Relaxed surfaces of Cs2Mo6Se3Te3 (P-6)

Miller indices refer to the conventional cell with roughly a = 9.9 Å, c = 4.5 Å. A slab's termination, or an adsorbate's site, needn't be the most stable one. Unless it was free, the lattice is the bulk crystal's, which may come from another functional.

A (10-10) slab (4 Cs, 12 Mo, 6 Se and 6 Te atoms), relaxed in r2SCAN+rVV10 with the first 10 atoms held:
28
Lattice="4.5344 0 0 0 9.9086 0 0 0 30.8358" pbc="T T F"
Mo 0 5.876 12.409
Mo 2.267 4.366 12.617
Te 2.267 6.941 13.792
Se 0 3.799 14.006
Cs 0 0 14.065
Te 2.267 1.248 16.771
Cs 2.267 4.954 16.925
Se 0 8.06 17.385
Mo 0 0.582 18.385
Mo 2.267 8.98 18.569
Te 2.267 6.131 8.161
Cs 2.267 0.001 8.515
Se 0 3.066 8.824
Mo 0 5.514 9.794
Mo 2.267 4.004 9.996
Se 0 7.948 10.781
Mo 2.267 6.454 10.99
Mo 0 3.441 11.41
Te 2.267 1.716 11.678
Se 0 2.999 19.405
Mo 2.267 1.508 19.606
Mo 0 8.395 19.974
Te 2.267 6.655 20.194
Mo 0 0.903 20.998
Mo 2.267 9.296 21.202
Te 2.267 1.928 22.424
Cs 0 4.971 22.567
Se 0 8.721 22.559

A (10-11) slab (6 Cs, 18 Mo, 9 Se and 9 Te atoms), relaxed in r2SCAN+rVV10 with the first 17 atoms held:
42
Lattice="9.9086 0 0 4.9543 9.7055 0 0 0 28.7337" pbc="T T F"
Se 11.757 6.36 12.199
Te 7.922 0.889 12.525
Mo 9.326 5.475 12.666
Se 6.905 4.591 13.134
Mo 11.413 4.064 13.412
Mo 8.987 3.172 13.884
Te 8.66 7.961 13.917
Cs 4.954 7.825 13.989
Se 1.155 1.76 14.63
Cs 4.954 1.708 14.657
Mo 10.837 6.371 14.757
Mo 8.391 5.47 15.234
Te 3.235 4.919 15.524
Mo 10.497 4.048 15.985
Se 11.757 8.478 16.208
Te 7.922 3.008 16.535
Mo 9.326 7.594 16.676
Se 11.706 4.186 8.224
Mo 9.366 3.27 8.759
Se 6.959 2.443 9.135
Mo 1.383 1.976 9.443
Cs 4.887 5.615 9.706
Mo 9.062 1.145 9.882
Te 8.67 5.813 9.915
Cs 9.916 9.275 10.416
Se 6.091 9.358 10.584
Mo 10.857 4.26 10.745
Mo 8.359 3.35 11.231
Te 3.219 2.791 11.528
Mo 10.501 1.894 11.998
Se 6.925 6.671 17.116
Mo 11.457 6.174 17.419
Cs 9.957 0.219 17.94
Mo 8.976 5.253 17.906
Te 3.754 0.345 18.102
Se 11.076 3.859 18.563
Mo 10.765 8.347 18.79
Cs 4.921 3.922 18.935
Mo 8.543 7.504 19.234
Te 13.068 7.107 19.666
Mo 10.47 6.212 19.89
Te 8.033 5.188 20.634

A (20-21) slab (8 Cs, 24 Mo, 12 Se and 12 Te atoms), relaxed in r2SCAN+rVV10 with the first 28 atoms held:
56
Lattice="9.9086 0 0 4.9543 12.4852 0 0 0 30.9117" pbc="T T F"
Te 3.706 1.114 12.419
Cs 9.909 1.009 12.531
Mo 10.497 7.263 12.518
Se 6.905 10.156 12.759
Mo 11.413 9.746 13.193
Te 7.922 6.455 13.372
Mo 10.837 12.364 13.725
Mo 8.987 9.053 13.925
Se 6.803 2.34 14.423
Mo 8.391 11.663 14.466
Te 13.143 11.235 14.918
Mo 4.372 1.652 15.15
Cs 4.954 7.915 15.128
Se 11.063 7.956 15.085
Te 3.706 4.408 15.536
Cs 9.909 4.302 15.648
Mo 10.497 10.557 15.635
Se 1.951 0.965 15.876
Mo 6.458 0.555 16.309
Te 7.922 9.749 16.489
Mo 5.883 3.172 16.842
Mo 8.987 12.347 17.042
Se 6.803 5.633 17.54
Mo 3.437 2.471 17.583
Te 8.189 2.043 18.035
Cs 4.954 11.209 18.245
Se 11.063 11.249 18.202
Mo 4.372 4.946 18.266
Se 11.687 8.198 8.206
Mo 9.358 7.53 9.027
Cs 4.91 9.708 9.046
Te 8.688 10.325 9.322
Se 6.96 6.824 9.637
Mo 11.287 6.511 10.086
Mo 10.86 9.087 10.58
Mo 9.058 5.864 10.772
Mo 8.352 8.371 11.337
Se 11.765 11.544 11.329
Cs 4.962 4.552 11.803
Te 3.219 7.949 11.809
Se 11.047 4.681 11.914
Mo 9.327 10.837 12.021
Cs 9.946 7.525 18.698
Mo 5.551 1.373 18.771
Te 3.735 7.719 18.82
Se 1.965 4.206 18.97
Mo 6.502 3.856 19.434
Te 2.996 0.522 19.621
Mo 5.801 6.342 20.029
Mo 4.015 3.127 20.189
Mo 3.574 5.68 20.711
Se 6.123 2.036 21.256
Te 8.101 5.461 21.271
Cs 9.88 2.232 21.525
Mo 5.501 4.667 21.756
Te 3.06 3.943 22.784

A (30-31) slab (10 Cs, 30 Mo, 15 Se and 15 Te atoms), relaxed in r2SCAN+rVV10 with the first 40 atoms held:
70
Lattice="9.9086 0 0 4.9543 16.0837 0 0 0 31.4862" pbc="T T F"
Cs 4.954 9.979 12.64
Se 11.063 10.011 12.59
Mo 10.497 12.669 12.625
Mo 5.883 1.823 12.821
Mo 11.413 15.236 12.806
Se 6.803 4.373 13.029
Te 7.922 12.042 13.619
Mo 3.437 1.279 13.683
Te 3.706 6.618 13.719
Mo 8.987 14.698 13.659
Cs 9.909 6.536 13.849
Mo 4.372 3.839 13.875
Te 8.189 0.947 14.21
Se 1.951 3.306 14.72
Mo 5.543 0.421 15.044
Se 11.063 13.846 15.009
Cs 4.954 13.814 15.059
Mo 6.458 2.987 15.225
Mo 5.883 5.658 15.24
Se 6.803 8.208 15.448
Te 7.922 15.877 16.038
Mo 4.032 2.449 16.078
Mo 3.437 5.114 16.103
Te 3.706 10.453 16.139
Mo 4.372 7.674 16.294
Cs 9.909 10.371 16.269
Te 8.189 4.782 16.629
Se 11.859 7.141 17.14
Se 6.109 1.597 17.429
Cs 9.909 1.566 17.478
Mo 5.543 4.256 17.463
Mo 6.458 6.822 17.644
Mo 5.883 9.493 17.66
Se 6.803 12.043 17.867
Te 2.968 3.629 18.458
Mo 4.032 6.284 18.497
Mo 3.437 8.949 18.522
Te 13.615 14.288 18.558
Mo 4.372 11.509 18.713
Cs 9.909 14.206 18.688
Se 11.677 12.714 8.222
Cs 4.921 14.273 8.685
Te 8.676 15.03 8.9
Mo 9.356 12.224 9.17
Se 6.962 11.64 9.916
Mo 11.292 11.441 10.412
Mo 10.853 14.066 10.367
Se 6.799 0.543 10.621
Mo 9.066 10.94 11.217
Te 3.742 2.793 11.296
Mo 8.347 13.513 11.255
Cs 9.875 2.47 11.39
Mo 9.321 16.082 11.448
Te 13.13 13.218 11.79
Se 6.896 15.567 12.312
Te 8.204 8.616 19.062
Se 11.864 10.922 19.532
Se 6.107 5.447 19.823
Cs 9.835 5.424 19.934
Mo 5.55 8.108 19.899
Mo 6.496 10.689 20.075
Mo 5.777 13.248 20.121
Te 2.988 7.444 20.899
Mo 13.454 12.735 20.911
Mo 4.004 10.123 20.952
Te 8.064 12.657 21.555
Se 6.106 9.266 22.213
Mo 5.469 11.965 22.161
Cs 9.867 9.552 22.417
Te 12.94 11.475 23.311

A (31-40) slab (10 Cs, 30 Mo, 15 Se and 15 Te atoms), relaxed in r2SCAN+rVV10 with the first 42 atoms held:
70
Lattice="4.5344 0 0 0 35.7261 0 0 0 32.1226" pbc="T T F"
Mo 0 22.175 12.619
Mo 0 32.749 12.686
Cs 2.267 2.748 12.774
Se 0 14.189 12.95
Mo 0 24.772 13.015
Se 0 35.349 13.073
Te 2.267 11.191 13.912
Mo 2.267 21.934 14.122
Cs 0 8.244 14.36
Mo 2.267 13.973 14.434
Te 2.267 32.49 14.413
Mo 2.267 24.553 14.524
Se 0 20.54 14.677
Te 2.267 16.778 14.756
Mo 0 12.557 14.999
Mo 0 23.131 15.066
Cs 2.267 28.856 15.154
Se 0 4.57 15.33
Mo 0 15.154 15.395
Se 0 25.731 15.453
Te 2.267 1.572 16.292
Mo 2.267 12.315 16.502
Cs 0 34.352 16.74
Mo 2.267 4.354 16.814
Te 2.267 22.872 16.793
Mo 2.267 14.934 16.904
Te 2.267 7.16 17.136
Se 0 10.921 17.057
Mo 0 2.938 17.379
Mo 0 13.512 17.446
Cs 2.267 19.237 17.533
Se 0 30.678 17.71
Mo 0 5.535 17.775
Se 0 16.112 17.833
Te 2.267 27.68 18.671
Mo 2.267 2.696 18.882
Cs 0 24.733 19.12
Te 2.267 13.253 19.173
Mo 2.267 30.462 19.194
Mo 2.267 5.316 19.284
Se 0 1.303 19.437
Te 2.267 33.267 19.516
Se 0 33.442 8.231
Te 2.267 30.469 9.087
Cs 0 27.575 9.671
Mo 2.267 33.227 9.657
Te 2.267 0.297 9.959
Mo 0 31.807 10.232
Se 0 23.817 10.597
Mo 0 34.402 10.631
Te 2.267 20.828 11.499
Mo 2.267 31.559 11.726
Cs 0 17.819 12.038
Mo 2.267 23.596 12.051
Mo 2.267 34.178 12.133
Se 0 30.148 12.296
Te 2.267 26.396 12.383
Mo 0 3.892 19.829
Cs 2.267 9.558 19.798
Mo 0 29.047 19.763
Se 0 6.502 20.201
Mo 0 31.641 20.16
Mo 2.267 28.801 21.275
Te 2.267 3.662 21.553
Mo 2.267 31.412 21.671
Se 0 27.417 21.795
Mo 0 29.996 22.217
Cs 2.267 35.554 22.238
Se 0 32.607 22.593
Te 2.267 29.737 23.916

A (31-40) slab (10 Cs, 30 Mo, 15 Se and 15 Te atoms), relaxed in r2SCAN+rVV10 with the first 42 atoms held:
70
Lattice="4.5344 0 0 0 35.7261 0 0 0 32.1226" pbc="T T F"
Mo 0 22.175 12.619
Mo 0 32.749 12.686
Cs 2.267 2.748 12.774
Se 0 14.189 12.95
Mo 0 24.772 13.015
Se 0 35.349 13.073
Te 2.267 11.191 13.912
Mo 2.267 21.934 14.122
Cs 0 8.244 14.36
Mo 2.267 13.973 14.434
Te 2.267 32.49 14.413
Mo 2.267 24.553 14.524
Se 0 20.54 14.677
Te 2.267 16.778 14.756
Mo 0 12.557 14.999
Mo 0 23.131 15.066
Cs 2.267 28.856 15.154
Se 0 4.57 15.33
Mo 0 15.154 15.395
Se 0 25.731 15.453
Te 2.267 1.572 16.292
Mo 2.267 12.315 16.502
Cs 0 34.352 16.74
Mo 2.267 4.354 16.814
Te 2.267 22.872 16.793
Mo 2.267 14.934 16.904
Te 2.267 7.16 17.136
Se 0 10.921 17.057
Mo 0 2.938 17.379
Mo 0 13.512 17.446
Cs 2.267 19.237 17.533
Se 0 30.678 17.71
Mo 0 5.535 17.775
Se 0 16.112 17.833
Te 2.267 27.68 18.671
Mo 2.267 2.696 18.882
Cs 0 24.733 19.12
Te 2.267 13.253 19.173
Mo 2.267 30.462 19.194
Mo 2.267 5.316 19.284
Se 0 1.303 19.437
Te 2.267 33.267 19.516
Se 0 33.426 8.233
Te 2.267 30.454 9.106
Cs 0 27.489 9.671
Mo 2.267 33.215 9.658
Te 2.267 0.282 9.952
Mo 0 31.797 10.24
Se 0 23.818 10.593
Mo 0 34.393 10.631
Te 2.267 20.829 11.495
Mo 2.267 31.556 11.733
Cs 0 17.833 12.046
Mo 2.267 23.597 12.052
Mo 2.267 34.175 12.131
Se 0 30.152 12.302
Te 2.267 26.406 12.384
Mo 0 3.894 19.831
Cs 2.267 9.554 19.796
Mo 0 29.05 19.763
Se 0 6.505 20.2
Mo 0 31.642 20.156
Mo 2.267 28.805 21.272
Te 2.267 3.672 21.559
Mo 2.267 31.418 21.666
Se 0 27.427 21.798
Mo 0 30.004 22.215
Cs 2.267 35.646 22.181
Se 0 32.609 22.583
Te 2.267 29.746 23.912

A (13-40) slab (10 Cs, 30 Mo, 15 Se and 15 Te atoms), relaxed in r2SCAN+rVV10 with the first 39 atoms held:
70
Lattice="4.5344 0 0 0 35.7261 0 0 0 31.664" pbc="T T F"
Cs 0 32.978 12.551
Se 0 20.767 12.95
Te 2.267 9.125 12.981
Te 2.267 23.921 13.098
Mo 0 10.86 13.174
Se 0 0.954 13.407
Mo 2.267 13.887 13.518
Se 0 15.379 13.677
Te 2.267 4.055 13.954
Cs 2.267 27.482 14.138
Mo 2.267 21.376 14.321
Mo 0 22.887 14.505
Mo 2.267 11.456 14.574
Mo 0 12.972 14.735
Cs 0 6.87 14.931
Se 0 30.386 15.33
Te 2.267 18.743 15.361
Te 2.267 33.54 15.478
Mo 0 20.478 15.554
Se 0 10.573 15.787
Mo 2.267 23.505 15.898
Se 0 24.997 16.057
Te 2.267 13.673 16.334
Cs 2.267 1.374 16.518
Mo 2.267 30.994 16.701
Mo 0 32.505 16.885
Mo 2.267 21.075 16.954
Mo 0 22.591 17.115
Cs 0 16.489 17.311
Se 0 4.278 17.71
Te 2.267 28.362 17.741
Te 2.267 7.432 17.858
Mo 0 30.097 17.934
Se 0 20.191 18.167
Mo 2.267 33.124 18.278
Se 0 34.616 18.437
Te 2.267 23.292 18.714
Cs 2.267 10.993 18.898
Mo 2.267 4.887 19.081
Se 0 1.533 8.223
Te 2.267 4.618 8.284
Mo 2.267 2.116 9.54
Cs 2.267 8.106 9.51
Mo 0 3.636 9.728
Se 0 11.139 10.582
Te 2.267 35.202 10.561
Te 2.267 14.271 10.699
Mo 0 1.23 10.788
Mo 2.267 4.252 11.114
Se 0 5.771 11.287
Mo 2.267 11.752 11.945
Cs 2.267 17.862 11.886
Mo 0 13.265 12.121
Mo 2.267 1.83 12.182
Mo 0 3.35 12.343
Mo 0 6.404 19.26
Mo 2.267 30.696 19.339
Mo 0 32.213 19.492
Cs 0 26.165 19.658
Te 2.267 2.248 20.117
Mo 0 4.004 20.318
Se 0 29.813 20.52
Mo 2.267 7.026 20.657
Se 0 8.535 20.78
Te 2.267 32.888 21.109
Mo 2.267 4.607 21.723
Mo 0 6.126 21.877
Cs 0 0.161 22.09
Se 0 3.733 22.911
Te 2.267 6.819 23.449

A (13-40) slab (10 Cs, 30 Mo, 15 Se and 15 Te atoms), relaxed in r2SCAN+rVV10 with the first 39 atoms held:
70
Lattice="4.5344 0 0 0 35.7261 0 0 0 31.664" pbc="T T F"
Cs 0 32.978 12.551
Se 0 20.767 12.95
Te 2.267 9.125 12.981
Te 2.267 23.921 13.098
Mo 0 10.86 13.174
Se 0 0.954 13.407
Mo 2.267 13.887 13.518
Se 0 15.379 13.677
Te 2.267 4.055 13.954
Cs 2.267 27.482 14.138
Mo 2.267 21.376 14.321
Mo 0 22.887 14.505
Mo 2.267 11.456 14.574
Mo 0 12.972 14.735
Cs 0 6.87 14.931
Se 0 30.386 15.33
Te 2.267 18.743 15.361
Te 2.267 33.54 15.478
Mo 0 20.478 15.554
Se 0 10.573 15.787
Mo 2.267 23.505 15.898
Se 0 24.997 16.057
Te 2.267 13.673 16.334
Cs 2.267 1.374 16.518
Mo 2.267 30.994 16.701
Mo 0 32.505 16.885
Mo 2.267 21.075 16.954
Mo 0 22.591 17.115
Cs 0 16.489 17.311
Se 0 4.278 17.71
Te 2.267 28.362 17.741
Te 2.267 7.432 17.858
Mo 0 30.097 17.934
Se 0 20.191 18.167
Mo 2.267 33.124 18.278
Se 0 34.616 18.437
Te 2.267 23.292 18.714
Cs 2.267 10.993 18.898
Mo 2.267 4.887 19.081
Se 0 1.558 8.222
Te 2.267 4.649 8.304
Mo 2.267 2.136 9.54
Cs 2.267 8.206 9.509
Mo 0 3.654 9.737
Te 2.267 35.224 10.548
Se 0 11.133 10.576
Te 2.267 14.272 10.697
Mo 0 1.245 10.787
Mo 2.267 4.265 11.124
Se 0 5.775 11.299
Mo 2.267 11.755 11.945
Cs 2.267 17.856 11.891
Mo 0 13.266 12.119
Mo 2.267 1.837 12.181
Mo 0 3.355 12.347
Mo 0 6.401 19.26
Mo 2.267 30.696 19.338
Mo 0 32.212 19.495
Cs 0 26.167 19.651
Te 2.267 2.253 20.117
Mo 0 4.002 20.315
Se 0 29.811 20.52
Mo 2.267 7.022 20.655
Se 0 8.525 20.787
Te 2.267 32.882 21.118
Mo 2.267 4.602 21.721
Mo 0 6.121 21.876
Cs 0 0.082 22.034
Se 0 3.727 22.904
Te 2.267 6.811 23.448

A (12-30) slab (8 Cs, 24 Mo, 12 Se and 12 Te atoms), relaxed in r2SCAN+rVV10 with the first 30 atoms held:
56
Lattice="4.5344 0 0 0 26.2158 0 0 0 32.0796" pbc="T T F"
Mo 0 2.349 12.504
Mo 2.267 10.756 12.854
Mo 0 12.244 13.174
Cs 2.267 16.853 13.226
Se 0 26.08 13.333
Te 2.267 8.039 13.651
Mo 0 9.75 14
Te 2.267 2.902 14.159
Mo 2.267 12.733 14.618
Se 0 19.637 14.677
Se 0 14.205 14.912
Te 2.267 22.764 15.111
Cs 0 5.618 15.388
Mo 2.267 10.217 15.449
Mo 0 11.712 15.747
Mo 2.267 20.119 16.098
Mo 0 21.607 16.418
Cs 2.267 0 16.469
Se 0 9.227 16.576
Te 2.267 17.402 16.894
Mo 0 19.113 17.243
Te 2.267 12.265 17.403
Se 0 2.784 17.92
Mo 2.267 22.096 17.862
Se 0 23.567 18.155
Te 2.267 5.911 18.354
Cs 0 14.98 18.632
Mo 2.267 19.58 18.692
Mo 0 21.075 18.99
Mo 2.267 3.266 19.341
Se 0 0.969 8.217
Te 2.267 4.025 8.586
Mo 2.267 1.415 9.585
Mo 0 2.906 9.929
Cs 2.267 7.373 10.103
Te 2.267 24.911 10.31
Mo 0 0.406 10.737
Mo 2.267 3.378 11.368
Se 0 10.268 11.445
Se 0 4.868 11.693
Te 2.267 13.375 11.84
Mo 2.267 0.857 12.184
Cs 0 22.689 12.189
Mo 0 4.755 19.665
Cs 2.267 9.134 19.745
Se 0 18.587 19.79
Te 2.267 0.534 20.122
Mo 0 2.262 20.486
Te 2.267 21.602 20.658
Mo 2.267 5.234 21.117
Se 0 6.722 21.397
Mo 2.267 2.725 21.945
Cs 0 24.495 21.909
Mo 0 4.221 22.244
Se 0 1.742 23.042
Te 2.267 4.76 23.875

A (12-30) slab (8 Cs, 24 Mo, 12 Se and 12 Te atoms), relaxed in r2SCAN+rVV10 with the first 30 atoms held:
56
Lattice="4.5344 0 0 0 26.2158 0 0 0 32.0796" pbc="T T F"
Mo 0 2.349 12.504
Mo 2.267 10.756 12.854
Mo 0 12.244 13.174
Cs 2.267 16.853 13.226
Se 0 26.08 13.333
Te 2.267 8.039 13.651
Mo 0 9.75 14
Te 2.267 2.902 14.159
Mo 2.267 12.733 14.618
Se 0 19.637 14.677
Se 0 14.205 14.912
Te 2.267 22.764 15.111
Cs 0 5.618 15.388
Mo 2.267 10.217 15.449
Mo 0 11.712 15.747
Mo 2.267 20.119 16.098
Mo 0 21.607 16.418
Cs 2.267 0 16.469
Se 0 9.227 16.576
Te 2.267 17.402 16.894
Mo 0 19.113 17.243
Te 2.267 12.265 17.403
Se 0 2.784 17.92
Mo 2.267 22.096 17.862
Se 0 23.567 18.155
Te 2.267 5.911 18.354
Cs 0 14.98 18.632
Mo 2.267 19.58 18.692
Mo 0 21.075 18.99
Mo 2.267 3.266 19.341
Se 0 0.963 8.221
Te 2.267 4.028 8.597
Mo 2.267 1.411 9.588
Mo 0 2.902 9.931
Cs 2.267 7.449 10.113
Te 2.267 24.911 10.323
Mo 0 0.404 10.744
Mo 2.267 3.377 11.369
Se 0 10.262 11.438
Se 0 4.861 11.688
Te 2.267 13.375 11.839
Mo 2.267 0.859 12.186
Cs 0 22.632 12.225
Mo 0 4.754 19.661
Cs 2.267 9.184 19.652
Se 0 18.586 19.791
Te 2.267 0.543 20.125
Mo 0 2.265 20.486
Te 2.267 21.594 20.666
Mo 2.267 5.238 21.109
Se 0 6.72 21.387
Cs 0 24.424 21.842
Mo 2.267 2.73 21.941
Mo 0 4.227 22.239
Se 0 1.748 23.037
Te 2.267 4.765 23.869
